Relaxed structures from a DFT study of Ga on Te's site in free-standing monolayer 2H-MoTe2

They can include metastable forms and reference structures, such as a clean host or a free molecule. Learned potentials proposed many of the starting structures, and made any amorphous part.

A slab (GaMo36Te71, charge +1, net moment 2 μB), relaxed in HSE06:
108
Lattice="21.0747 0 0 -10.5374 18.2512 0 0 0 20" pbc="T T F"
Te 3.543 2.034 8.171
Te 7.036 2.034 8.232
Te 14.038 2.033 8.233
Te 17.532 2.033 8.171
Te -1.777 5.093 8.171
Te 1.776 5.094 8.171
Te 8.785 5.074 8.242
Te 12.29 5.074 8.242
Te -3.522 8.119 8.231
Te 3.522 8.12 8.232
Te 7.03 8.113 8.243
Te 14.045 8.113 8.242
Te 8.782 11.148 8.242
Te 12.292 11.148 8.242
Te -1.757 11.154 8.236
Te 1.758 11.155 8.236
Te -7.022 14.183 8.232
Te -3.512 14.195 8.236
Te 3.513 14.195 8.237
Te 7.023 14.183 8.232
Te -8.769 17.206 8.17
Te -1.755 17.239 8.236
Te 1.755 17.239 8.236
Te 8.77 17.205 8.17
Te 0 2.025 8.252
Te 10.537 2.031 8.256
Te 5.272 5.073 8.255
Te 15.802 5.071 8.255
Te 0 8.102 8.259
Te 10.537 8.112 8.256
Te -5.271 11.153 8.255
Te 5.271 11.153 8.255
Te 0 14.196 8.252
Te 10.538 14.191 8.256
Te -5.277 17.243 8.26
Te 5.277 17.243 8.26
Mo 3.447 0.038 10.003
Mo 7.037 0.018 10.026
Mo 14.038 0.017 10.026
Mo 17.628 0.037 10.003
Mo 5.26 3.018 10.02
Mo 15.815 3.016 10.02
Mo 1.827 3.082 9.957
Mo 8.771 3.052 10.035
Mo 12.303 3.052 10.035
Mo 19.248 3.081 9.957
Mo 0 6.011 10.002
Mo -3.487 6.089 10.019
Mo 3.486 6.09 10.02
Mo 7.036 6.09 10.034
Mo 10.537 6.077 10.038
Mo 14.039 6.09 10.033
Mo -1.776 9.127 10.025
Mo 1.775 9.128 10.025
Mo 5.271 9.114 10.035
Mo 8.776 9.129 10.038
Mo 12.299 9.129 10.038
Mo 15.803 9.113 10.034
Mo -3.504 12.173 10.031
Mo 0 12.154 10.03
Mo 3.504 12.173 10.032
Mo 7.038 12.172 10.035
Mo 10.537 12.154 10.034
Mo 14.037 12.172 10.035
Mo -8.762 15.228 10.02
Mo -5.277 15.192 10.026
Mo -1.768 15.217 10.03
Mo 1.768 15.217 10.03
Mo 5.278 15.192 10.026
Mo 8.762 15.228 10.02
Mo 0 18.242 10.032
Mo 10.537 18.164 9.956
Ga 0 2.02 11.394
Te 3.489 2.03 11.815
Te 7.02 2.031 11.823
Te 10.537 2.029 11.813
Te 14.055 2.031 11.823
Te 17.586 2.029 11.815
Te -1.747 5.049 11.813
Te 1.746 5.05 11.813
Te 5.262 5.067 11.797
Te 8.78 5.072 11.83
Te 12.294 5.072 11.83
Te 15.812 5.066 11.796
Te -3.512 8.106 11.822
Te 0 8.081 11.777
Te 3.511 8.107 11.823
Te 7.025 8.111 11.83
Te 10.538 8.112 11.822
Te 14.049 8.111 11.829
Te -1.756 11.149 11.822
Te 1.755 11.149 11.822
Te -5.268 11.154 11.812
Te 5.269 11.154 11.813
Te 8.783 11.153 11.83
Te 12.293 11.153 11.83
Te -7.028 14.199 11.824
Te -3.516 14.199 11.822
Te 0 14.196 11.808
Te 3.516 14.2 11.822
Te 7.029 14.199 11.824
Te 10.538 14.202 11.796
Te -1.761 17.24 11.823
Te 1.761 17.24 11.823
Te -8.793 17.254 11.814
Te -5.296 17.254 11.778
Te 5.296 17.254 11.778
Te 8.794 17.254 11.815

A slab (GaMo36Te71, charge +1), relaxed in HSE06:
108
Lattice="21.0747 0 0 -10.5374 18.2512 0 0 0 20" pbc="T T F"
Te 3.553 2.025 8.175
Te 7.041 2.03 8.237
Te 14.043 2.036 8.244
Te 17.537 2.039 8.186
Te -1.78 5.092 8.186
Te 1.773 5.109 8.162
Te 8.784 5.072 8.249
Te 12.289 5.073 8.25
Te -3.524 8.117 8.241
Te 3.522 8.125 8.236
Te 7.028 8.113 8.247
Te 8.78 11.146 8.247
Te 12.291 11.147 8.25
Te -1.758 11.155 8.242
Te 1.757 11.156 8.243
Te -7.02 14.178 8.238
Te -3.51 14.193 8.243
Te 3.514 14.196 8.243
Te 7.023 14.182 8.24
Te -8.764 17.199 8.18
Te -1.752 17.237 8.244
Te 1.758 17.24 8.244
Te 8.766 17.203 8.169
Te 0.002 2.025 8.276
Te 10.54 2.03 8.262
Te 5.268 5.072 8.263
Te 15.8 5.072 8.258
Te -0.002 8.106 8.263
Te 10.535 8.11 8.26
Te 14.043 8.111 8.25
Te -5.271 11.15 8.259
Te 5.27 11.153 8.261
Te 0.002 14.196 8.259
Te 10.534 14.189 8.26
Te -5.27 17.236 8.262
Te 5.281 17.245 8.267
Mo 3.459 0.021 10.007
Mo 7.037 0.014 10.033
Mo 14.041 0.017 10.034
Mo 17.63 0.044 10.012
Mo 5.267 3.012 10.024
Mo 8.773 3.048 10.041
Mo 15.819 3.024 10.032
Mo 1.843 3.116 9.953
Mo 12.302 3.052 10.043
Mo 19.248 3.078 9.978
Mo -0.013 6.016 10.008
Mo -3.497 6.086 10.03
Mo 3.476 6.096 10.023
Mo 7.034 6.091 10.039
Mo 10.536 6.078 10.045
Mo 14.039 6.087 10.042
Mo -1.776 9.129 10.032
Mo 1.775 9.128 10.032
Mo 5.271 9.114 10.04
Mo 8.774 9.128 10.044
Mo 12.296 9.126 10.044
Mo 15.801 9.114 10.041
Mo -3.505 12.171 10.038
Mo 0 12.155 10.036
Mo 3.504 12.174 10.038
Mo 7.037 12.17 10.041
Mo 10.533 12.153 10.039
Mo 14.04 12.168 10.04
Mo -8.764 15.217 10.025
Mo -5.274 15.19 10.032
Mo -1.766 15.215 10.037
Mo 1.769 15.217 10.037
Mo 5.279 15.193 10.033
Mo 8.761 15.233 10.027
Mo 10.514 18.146 9.964
Mo 0.002 18.242 10.039
Ga 0.018 2.016 11.366
Te 3.492 2.029 11.812
Te 7.021 2.028 11.831
Te 10.538 2.028 11.821
Te 14.056 2.031 11.83
Te 17.589 2.031 11.829
Te -1.752 5.053 11.823
Te 1.739 5.057 11.823
Te 5.257 5.066 11.797
Te 8.778 5.07 11.835
Te 12.292 5.071 11.838
Te 15.808 5.068 11.812
Te -3.514 8.108 11.829
Te -0.002 8.084 11.786
Te 3.51 8.108 11.829
Te 7.024 8.11 11.836
Te 10.535 8.111 11.829
Te 14.047 8.11 11.836
Te -1.756 11.15 11.829
Te 1.755 11.15 11.828
Te -5.269 11.153 11.821
Te 5.268 11.154 11.82
Te 8.781 11.151 11.837
Te 12.291 11.152 11.834
Te -7.027 14.194 11.829
Te -3.515 14.197 11.829
Te 0.002 14.196 11.815
Te 3.517 14.2 11.829
Te 7.029 14.198 11.829
Te 10.535 14.2 11.803
Te -8.794 17.243 11.815
Te -5.29 17.247 11.788
Te -1.759 17.238 11.829
Te 1.763 17.24 11.83
Te 5.299 17.255 11.786
Te 8.79 17.257 11.832

A slab (GaMo36Te71, net moment 1 μB), relaxed in HSE06:
108
Lattice="21.0747 0 0 -10.5374 18.2512 0 0 0 20" pbc="T T F"
Te 3.535 2.014 8.19
Te 7.032 2.025 8.24
Te 14.038 2.032 8.242
Te 17.536 2.046 8.197
Te -1.78 5.142 8.154
Te 1.756 5.104 8.181
Te -3.526 8.137 8.233
Te 3.514 8.122 8.239
Te 14.04 8.112 8.245
Te 12.29 11.144 8.245
Te -1.752 11.167 8.237
Te 1.762 11.164 8.245
Te -7.009 14.171 8.233
Te -3.5 14.195 8.238
Te 3.52 14.203 8.249
Te 7.02 14.181 8.241
Te -8.731 17.178 8.156
Te -1.747 17.239 8.246
Te 1.765 17.242 8.249
Te 8.778 17.198 8.19
Te -0.016 2.016 8.324
Te 10.535 2.029 8.272
Te 5.249 5.06 8.281
Te 8.772 5.066 8.254
Te 12.285 5.069 8.252
Te 15.803 5.075 8.272
Te -0.002 8.125 8.264
Te 7.018 8.105 8.253
Te 10.528 8.106 8.269
Te 8.776 11.144 8.251
Te -5.267 11.155 8.26
Te 5.268 11.152 8.27
Te 0.01 14.203 8.263
Te 10.54 14.187 8.271
Te -5.262 17.232 8.267
Te 5.296 17.254 8.285
Mo 7.046 0.012 10.036
Mo 14.042 0.023 10.042
Mo 17.644 0.043 10.025
Mo 5.26 2.99 10.032
Mo 8.762 3.045 10.047
Mo 12.304 3.049 10.046
Mo 15.802 3.011 10.031
Mo 1.837 3.105 9.961
Mo 19.208 3.188 9.976
Mo -0.033 6.043 10.008
Mo -3.481 6.117 10.023
Mo 3.46 6.103 10.031
Mo 7.026 6.085 10.045
Mo 10.529 6.068 10.046
Mo 14.029 6.095 10.039
Mo -1.781 9.149 10.029
Mo 1.777 9.141 10.034
Mo 5.262 9.109 10.045
Mo 8.763 9.125 10.046
Mo 12.298 9.127 10.042
Mo 15.799 9.117 10.036
Mo 10.537 12.142 10.039
Mo -3.496 12.178 10.035
Mo 0.003 12.161 10.037
Mo 3.504 12.181 10.043
Mo 7.036 12.172 10.046
Mo 14.039 12.165 10.037
Mo -8.737 15.216 10.022
Mo -5.262 15.178 10.03
Mo -1.762 15.217 10.038
Mo 1.776 15.222 10.042
Mo 5.284 15.191 10.041
Mo 8.751 15.219 10.03
Mo 10.595 18.071 9.974
Mo -7.081 18.242 10.01
Mo 0.006 18.238 10.044
Ga -0.128 1.936 11.276
Te 3.463 2.009 11.809
Te 7.014 2.021 11.839
Te 10.535 2.027 11.821
Te 14.055 2.033 11.841
Te 17.595 2.06 11.825
Te 1.712 5.047 11.815
Te -1.756 5.097 11.846
Te 5.237 5.053 11.795
Te 8.769 5.066 11.839
Te 12.291 5.071 11.838
Te 15.816 5.075 11.791
Te -3.515 8.125 11.826
Te -0.007 8.103 11.782
Te 3.501 8.109 11.837
Te 7.015 8.104 11.839
Te 10.532 8.108 11.822
Te 14.047 8.113 11.834
Te 8.781 11.149 11.837
Te 12.293 11.149 11.834
Te -5.265 11.155 11.813
Te -1.754 11.159 11.83
Te 1.756 11.158 11.832
Te 5.266 11.152 11.82
Te -7.016 14.185 11.827
Te -3.508 14.196 11.83
Te 0.006 14.2 11.815
Te 3.522 14.204 11.836
Te 7.031 14.196 11.84
Te 10.545 14.198 11.791
Te -8.763 17.219 11.845
Te -5.283 17.238 11.784
Te -1.754 17.237 11.833
Te 1.768 17.242 11.836
Te 8.82 17.242 11.83
Te 5.31 17.261 11.788

A slab (GaMo36Te71, charge -1), relaxed in r2SCAN+rVV10:
108
Lattice="21.2375 0 0 -10.6187 18.3922 0 0 0 20" pbc="T T F"
Te 3.593 2.031 8.16
Te 7.1 2.041 8.225
Te 14.138 2.041 8.228
Te 17.646 2.03 8.164
Te 8.85 5.109 8.246
Te 12.388 5.109 8.248
Te -1.784 5.161 8.163
Te 1.783 5.163 8.161
Te -3.546 8.193 8.227
Te -0.001 8.185 8.249
Te 3.545 8.196 8.224
Te 7.078 8.175 8.244
Te 14.158 8.174 8.246
Te -1.769 11.247 8.234
Te 1.768 11.249 8.234
Te 8.848 11.239 8.243
Te 12.39 11.238 8.243
Te -7.063 14.288 8.223
Te -3.531 14.303 8.233
Te 0 14.306 8.25
Te 3.532 14.304 8.234
Te 7.064 14.29 8.223
Te -8.809 17.33 8.158
Te 8.81 17.33 8.159
Te -5.3 17.367 8.248
Te -1.763 17.368 8.234
Te 1.764 17.368 8.235
Te 5.3 17.367 8.249
Te 0.001 2.043 8.306
Te 10.619 2.043 8.259
Te 5.302 5.107 8.261
Te 15.936 5.104 8.264
Te 10.618 8.174 8.263
Te -5.307 11.239 8.256
Te 5.307 11.241 8.256
Te 10.619 14.312 8.258
Mo 1.913 3.148 9.946
Mo 19.327 3.147 9.949
Mo 10.619 18.225 9.944
Mo 3.512 0.016 9.998
Mo 7.103 0.01 10.029
Mo 14.135 0.01 10.031
Mo 17.726 0.015 10.001
Mo 5.316 3.017 10.016
Mo 15.923 3.015 10.02
Mo 8.84 3.068 10.042
Mo 12.398 3.067 10.044
Mo 0 6.101 10.001
Mo 7.088 6.137 10.038
Mo 10.618 6.118 10.046
Mo 14.149 6.136 10.041
Mo -3.499 6.161 10.019
Mo 3.499 6.164 10.016
Mo -5.306 9.187 10.041
Mo -1.79 9.213 10.029
Mo 1.788 9.214 10.028
Mo 5.305 9.189 10.039
Mo 8.837 9.203 10.044
Mo 12.399 9.202 10.045
Mo 10.619 12.249 10.035
Mo -7.084 12.268 10.039
Mo -3.526 12.27 10.037
Mo -0.001 12.255 10.035
Mo 3.525 12.271 10.037
Mo 7.084 12.269 10.039
Mo -8.801 15.343 10.014
Mo -5.305 15.303 10.027
Mo -1.776 15.332 10.035
Mo 1.776 15.332 10.036
Mo 5.305 15.303 10.028
Mo 8.802 15.344 10.014
Mo 0 18.377 10.039
Ga 0.003 2.04 11.182
Te 3.509 2.04 11.813
Te 7.073 2.038 11.836
Te 10.618 2.04 11.826
Te 14.164 2.038 11.839
Te 17.731 2.038 11.816
Te -1.749 5.083 11.816
Te 1.751 5.085 11.814
Te 5.282 5.096 11.788
Te 8.842 5.107 11.84
Te 12.394 5.107 11.842
Te 15.955 5.094 11.792
Te -3.532 8.173 11.837
Te 0 8.158 11.788
Te 3.531 8.174 11.835
Te 7.072 8.172 11.838
Te 10.618 8.175 11.828
Te 14.164 8.171 11.84
Te -5.306 11.242 11.823
Te -1.767 11.24 11.835
Te 1.767 11.24 11.834
Te 5.305 11.243 11.823
Te 8.849 11.247 11.837
Te 12.388 11.247 11.837
Te -7.076 14.313 11.834
Te -3.539 14.309 11.834
Te 0 14.306 11.821
Te 3.539 14.309 11.834
Te 7.077 14.313 11.834
Te 10.619 14.333 11.785
Te -8.86 17.397 11.811
Te -5.325 17.38 11.786
Te -1.773 17.369 11.835
Te 1.772 17.369 11.836
Te 5.325 17.379 11.789
Te 8.863 17.397 11.812

A slab (GaMo36Te71, charge -2, net moment 1 μB), relaxed in r2SCAN+rVV10:
108
Lattice="21.2375 0 0 -10.6187 18.3922 0 0 0 20" pbc="T T F"
Te -8.809 17.33 8.149
Te 3.596 2.031 8.152
Te 7.103 2.041 8.233
Te 14.134 2.041 8.235
Te 17.64 2.032 8.154
Te -1.785 5.166 8.163
Te 1.783 5.166 8.162
Te -3.548 8.198 8.24
Te 3.546 8.197 8.238
Te -7.065 14.288 8.23
Te -3.532 14.303 8.247
Te 3.53 14.302 8.248
Te 7.062 14.287 8.231
Te 8.806 17.33 8.15
Te -5.299 17.366 8.249
Te -1.762 17.367 8.247
Te 1.761 17.367 8.248
Te -0.001 2.045 8.296
Te 10.619 2.044 8.27
Te 5.305 5.107 8.269
Te 8.852 5.11 8.26
Te 12.386 5.111 8.262
Te 15.932 5.108 8.272
Te -0.001 8.19 8.26
Te 7.08 8.176 8.262
Te 10.618 8.175 8.282
Te 14.157 8.177 8.264
Te -5.309 11.241 8.273
Te -1.77 11.25 8.253
Te 1.768 11.249 8.253
Te 5.307 11.24 8.272
Te 8.847 11.238 8.258
Te 12.388 11.239 8.258
Te -0.001 14.306 8.268
Te 10.617 14.31 8.259
Te 5.297 17.366 8.251
Mo 1.915 3.143 9.936
Mo 19.321 3.144 9.938
Mo 10.618 18.226 9.929
Mo 3.508 0.02 9.99
Mo 7.097 0.009 10.033
Mo 14.138 0.009 10.035
Mo 17.727 0.02 9.992
Mo 5.312 3.013 10.017
Mo 15.924 3.013 10.019
Mo -0.001 6.101 10.001
Mo 7.089 6.134 10.05
Mo -3.498 6.16 10.022
Mo 3.498 6.158 10.02
Mo -1.788 9.211 10.042
Mo 1.787 9.21 10.041
Mo 7.085 12.27 10.05
Mo 10.618 12.256 10.045
Mo 14.15 12.271 10.05
Mo -8.807 15.35 10.011
Mo -5.309 15.308 10.032
Mo -1.779 15.334 10.048
Mo 1.777 15.334 10.049
Mo 5.307 15.307 10.033
Mo 8.805 15.349 10.011
Mo -0.001 18.381 10.049
Mo 8.841 3.068 10.052
Mo 12.396 3.068 10.053
Mo 10.618 6.119 10.061
Mo 14.148 6.136 10.052
Mo -5.307 9.19 10.055
Mo 5.305 9.188 10.054
Mo 8.838 9.204 10.06
Mo 12.397 9.205 10.06
Mo -3.53 12.273 10.052
Mo -0.001 12.256 10.052
Mo 3.528 12.272 10.052
Ga 0 2.042 11.165
Te 3.502 2.038 11.807
Te 7.068 2.037 11.837
Te 10.618 2.041 11.834
Te 14.168 2.038 11.839
Te 17.734 2.038 11.809
Te -1.747 5.077 11.81
Te 1.747 5.076 11.808
Te 5.28 5.089 11.79
Te 15.957 5.091 11.792
Te -3.532 8.169 11.844
Te 0 8.152 11.795
Te 3.531 8.167 11.842
Te 7.072 8.17 11.849
Te 10.618 8.176 11.841
Te -5.309 11.245 11.834
Te -1.77 11.24 11.845
Te 1.768 11.238 11.845
Te 5.307 11.243 11.834
Te 8.85 11.252 11.847
Te 12.385 11.253 11.847
Te -7.083 14.321 11.834
Te -3.545 14.314 11.842
Te -0.001 14.309 11.833
Te 3.543 14.313 11.842
Te 7.081 14.32 11.835
Te 10.618 14.343 11.786
Te -8.866 17.406 11.801
Te -5.334 17.385 11.785
Te -1.776 17.373 11.841
Te 1.774 17.372 11.842
Te 5.332 17.384 11.787
Te 8.864 17.406 11.801
Te 8.841 5.105 11.85
Te 12.395 5.106 11.851
Te 14.163 8.172 11.851

A slab (GaMo36Te71, charge -2, net moment 1 μB), relaxed in r2SCAN+rVV10:
108
Lattice="21.2375 0 0 -10.6187 18.3922 0 0 0 20" pbc="T T F"
Te 0.002 2.044 8.159
Te 3.567 2.027 8.18
Te 7.089 2.036 8.239
Te 14.15 2.037 8.239
Te 17.67 2.027 8.178
Te -1.768 5.141 8.18
Te 1.771 5.144 8.179
Te 5.304 5.106 8.24
Te 15.935 5.106 8.239
Te -3.537 8.187 8.239
Te 0.001 8.196 8.228
Te 3.539 8.187 8.24
Te 1.768 11.25 8.249
Te -1.768 11.25 8.249
Te -7.069 14.299 8.239
Te -3.531 14.303 8.249
Te 3.53 14.302 8.249
Te 7.068 14.3 8.24
Te 10.618 14.311 8.24
Te -8.82 17.353 8.179
Te -5.293 17.36 8.229
Te -1.763 17.365 8.248
Te 1.763 17.365 8.248
Te 5.292 17.36 8.227
Te 8.822 17.355 8.18
Te 10.619 2.04 8.257
Te 8.848 5.106 8.256
Te 12.39 5.106 8.255
Te 7.076 8.175 8.256
Te 10.619 8.174 8.263
Te 14.163 8.175 8.256
Te -5.306 11.242 8.257
Te 5.306 11.242 8.257
Te 8.846 11.242 8.256
Te 12.391 11.241 8.256
Te 0 14.306 8.254
Mo 1.787 3.078 9.922
Mo 19.452 3.072 9.923
Mo 10.622 18.374 9.922
Mo 5.305 3.046 10.014
Mo 15.934 3.047 10.013
Mo 8.846 3.059 10.045
Mo 12.393 3.059 10.045
Mo -3.521 6.137 10.013
Mo 0.002 6.141 9.996
Mo 3.521 6.137 10.014
Mo 7.075 6.128 10.04
Mo 14.164 6.128 10.04
Mo -5.301 9.198 10.045
Mo -1.767 9.206 10.033
Mo 1.768 9.207 10.033
Mo 5.303 9.197 10.046
Mo -7.076 12.267 10.046
Mo -3.534 12.266 10.047
Mo 0 12.267 10.047
Mo 3.533 12.265 10.047
Mo 7.075 12.267 10.046
Mo 10.618 12.266 10.04
Mo -8.834 15.34 10.014
Mo -5.301 15.323 10.034
Mo -1.767 15.326 10.047
Mo 1.767 15.326 10.046
Mo 5.3 15.324 10.033
Mo 8.834 15.34 10.013
Mo -7.073 18.388 9.996
Mo -3.532 18.386 10.033
Mo 0 18.385 10.046
Mo 3.533 18.387 10.032
Mo 7.071 18.389 9.995
Mo 10.619 6.125 10.05
Mo 8.845 9.198 10.051
Mo 12.394 9.198 10.051
Ga 0.002 2.045 11.525
Te 3.465 2.042 11.781
Te 7.055 2.038 11.826
Te 10.619 2.04 11.837
Te 14.183 2.039 11.826
Te 17.771 2.042 11.782
Te -1.731 5.046 11.78
Te 1.732 5.047 11.782
Te 5.278 5.091 11.807
Te 8.839 5.103 11.838
Te 12.4 5.104 11.837
Te 15.96 5.091 11.806
Te -3.522 8.157 11.826
Te 0.001 8.155 11.812
Te 3.523 8.157 11.827
Te 7.07 8.168 11.838
Te 10.62 8.174 11.84
Te 14.17 8.168 11.837
Te -5.307 11.242 11.837
Te -1.768 11.236 11.837
Te 1.767 11.236 11.838
Te 5.306 11.242 11.838
Te 8.849 11.251 11.838
Te 12.388 11.251 11.837
Te -7.087 14.328 11.827
Te -3.543 14.31 11.838
Te 0 14.307 11.841
Te 3.542 14.31 11.837
Te 7.086 14.329 11.826
Te 10.618 14.341 11.807
Te -8.885 17.434 11.782
Te -5.328 17.381 11.811
Te -1.775 17.371 11.838
Te 1.775 17.372 11.837
Te 5.327 17.381 11.811
Te 8.885 17.436 11.78

A slab (GaMo36Te71, charge -2, net moment 3 μB), relaxed in r2SCAN+rVV10:
108
Lattice="21.2375 0 0 -10.6187 18.3922 0 0 0 20" pbc="T T F"
Te -0.001 2.034 8.149
Te 3.526 2.04 8.211
Te 17.714 2.045 8.215
Te -1.774 5.147 8.173
Te 1.77 5.142 8.177
Te -3.542 8.187 8.245
Te 0 8.202 8.237
Te 3.542 8.185 8.246
Te -7.071 14.294 8.248
Te 7.074 14.297 8.25
Te 10.619 14.296 8.246
Te -8.829 17.339 8.18
Te 8.837 17.345 8.188
Te -5.307 17.368 8.248
Te 5.312 17.371 8.25
Te 7.072 2.043 8.257
Te 10.619 2.047 8.279
Te 14.167 2.044 8.259
Te 5.297 5.104 8.258
Te 8.845 5.104 8.272
Te 12.391 5.104 8.272
Te 15.938 5.106 8.256
Te 7.076 8.169 8.269
Te 10.618 8.166 8.275
Te 14.16 8.17 8.268
Te -5.307 11.24 8.263
Te 5.309 11.24 8.265
Te 8.847 11.233 8.265
Te 12.391 11.233 8.263
Te -1.769 11.255 8.252
Te 1.772 11.254 8.253
Te -3.534 14.308 8.257
Te 0.002 14.315 8.264
Te 3.538 14.31 8.259
Te -1.767 17.376 8.262
Te 1.771 17.376 8.263
Mo -1.701 3.118 9.939
Mo 1.702 3.102 9.937
Mo -10.605 18.37 9.937
Mo 7.075 0.001 10.047
Mo 14.167 0.002 10.049
Mo 5.282 3.05 10.032
Mo 15.955 3.056 10.033
Mo -3.509 6.135 10.024
Mo -0.007 6.128 9.996
Mo 3.507 6.134 10.025
Mo -1.775 9.208 10.036
Mo 1.775 9.207 10.036
Mo 0.001 12.267 10.049
Mo 10.62 12.257 10.047
Mo -8.842 15.335 10.021
Mo -5.309 15.325 10.041
Mo 5.313 15.328 10.043
Mo 8.846 15.334 10.023
Mo -7.115 18.373 10.008
Mo 7.115 18.381 10.012
Mo 8.833 3.061 10.061
Mo 12.405 3.062 10.062
Mo 7.067 6.123 10.055
Mo 10.618 6.122 10.064
Mo 14.168 6.125 10.054
Mo -5.302 9.195 10.051
Mo 5.301 9.194 10.053
Mo 8.847 9.194 10.06
Mo 12.39 9.194 10.059
Mo -7.077 12.262 10.051
Mo -3.537 12.266 10.05
Mo 3.538 12.267 10.051
Mo 7.079 12.264 10.053
Mo -1.77 15.334 10.053
Mo 1.773 15.334 10.054
Mo 0.001 18.389 10.059
Ga -0.014 1.969 11.654
Te 3.427 2.046 11.777
Te 7.041 2.041 11.841
Te 10.619 2.044 11.845
Te 14.197 2.043 11.841
Te 17.81 2.055 11.778
Te -1.72 5.074 11.806
Te 1.713 5.067 11.8
Te 5.268 5.095 11.821
Te 15.966 5.099 11.822
Te -3.524 8.162 11.831
Te -0.001 8.161 11.806
Te 3.523 8.16 11.833
Te 7.068 8.168 11.845
Te 14.169 8.169 11.845
Te -5.306 11.241 11.841
Te -1.768 11.24 11.838
Te 1.769 11.24 11.838
Te 5.307 11.241 11.842
Te 8.849 11.244 11.844
Te 12.389 11.244 11.844
Te -7.088 14.32 11.83
Te -3.545 14.312 11.84
Te 0.001 14.309 11.841
Te 3.548 14.313 11.841
Te 7.092 14.322 11.832
Te 10.621 14.322 11.816
Te -8.889 17.406 11.805
Te -5.341 17.382 11.816
Te -1.778 17.375 11.846
Te 1.781 17.376 11.846
Te 5.345 17.385 11.819
Te 8.9 17.411 11.8
Te 8.836 5.104 11.851
Te 12.401 5.104 11.851
Te 10.618 8.17 11.85

A slab (GaMo36Te71, charge +1, net moment 2 μB), relaxed in HSE06:
108
Lattice="21.0747 0 0 -10.5374 18.2512 0 0 0 20" pbc="T T F"
Te 3.54 2.034 8.172
Te 7.035 2.032 8.232
Te 14.038 2.033 8.232
Te 17.531 2.034 8.17
Te -1.778 5.092 8.171
Te 1.775 5.091 8.172
Te 8.784 5.072 8.241
Te 12.288 5.072 8.24
Te -3.523 8.119 8.231
Te 3.521 8.118 8.232
Te 7.028 8.112 8.241
Te 14.043 8.112 8.24
Te 8.781 11.147 8.24
Te 12.29 11.147 8.24
Te -1.758 11.153 8.236
Te 1.756 11.153 8.236
Te -7.024 14.182 8.231
Te -3.514 14.194 8.235
Te 3.512 14.194 8.236
Te 7.023 14.183 8.232
Te -8.772 17.207 8.169
Te -1.757 17.238 8.236
Te 1.754 17.238 8.236
Te 8.77 17.207 8.169
Te -0.003 2.026 8.253
Te 10.537 2.03 8.257
Te 5.271 5.071 8.256
Te 15.801 5.071 8.257
Te -0.001 8.099 8.26
Te 10.535 8.11 8.256
Te -5.272 11.151 8.256
Te 5.27 11.152 8.257
Te -0.001 14.195 8.254
Te 10.535 14.191 8.257
Te -5.28 17.243 8.261
Te 5.277 17.242 8.262
Mo 3.444 0.038 10.003
Mo 7.035 0.016 10.026
Mo 14.036 0.017 10.027
Mo 17.629 0.039 10.003
Mo 5.259 3.015 10.02
Mo 15.815 3.014 10.021
Mo 1.822 3.08 9.959
Mo 8.769 3.051 10.035
Mo 12.304 3.052 10.035
Mo 19.245 3.082 9.958
Mo -0.002 6.007 10.004
Mo -3.488 6.09 10.02
Mo 3.485 6.089 10.02
Mo 7.037 6.09 10.033
Mo 10.536 6.074 10.037
Mo 14.034 6.09 10.033
Mo -1.778 9.126 10.026
Mo 1.775 9.126 10.026
Mo 5.27 9.111 10.034
Mo 8.772 9.129 10.037
Mo 12.299 9.128 10.036
Mo 15.802 9.11 10.033
Mo -3.504 12.173 10.031
Mo -0.001 12.152 10.03
Mo 3.501 12.173 10.032
Mo 7.039 12.172 10.034
Mo 10.535 12.151 10.032
Mo 14.034 12.171 10.033
Mo -8.762 15.229 10.019
Mo -5.279 15.19 10.026
Mo -1.771 15.217 10.03
Mo 1.769 15.217 10.03
Mo 5.277 15.189 10.026
Mo 8.76 15.231 10.02
Mo -0.001 18.239 10.032
Mo 10.536 18.166 9.958
Ga -0.006 2.022 11.4
Te 3.488 2.03 11.815
Te 7.019 2.029 11.824
Te 10.537 2.028 11.811
Te 14.054 2.03 11.824
Te 17.584 2.029 11.817
Te -1.749 5.049 11.814
Te 1.746 5.047 11.814
Te 5.263 5.066 11.795
Te 8.779 5.07 11.83
Te 12.292 5.071 11.831
Te 15.809 5.066 11.795
Te -3.514 8.106 11.823
Te -0.001 8.078 11.778
Te 3.511 8.106 11.824
Te 7.024 8.11 11.83
Te 10.535 8.111 11.819
Te 14.047 8.11 11.829
Te -1.757 11.148 11.822
Te 1.754 11.148 11.823
Te -5.271 11.153 11.81
Te 5.268 11.153 11.811
Te 8.781 11.152 11.83
Te 12.29 11.152 11.829
Te -7.03 14.197 11.823
Te -3.518 14.198 11.822
Te -0.001 14.195 11.806
Te 3.515 14.198 11.824
Te 7.028 14.198 11.824
Te 10.536 14.2 11.793
Te -1.762 17.239 11.823
Te 1.76 17.239 11.824
Te -8.795 17.254 11.814
Te -5.298 17.253 11.777
Te 5.296 17.253 11.776
Te 8.793 17.256 11.817
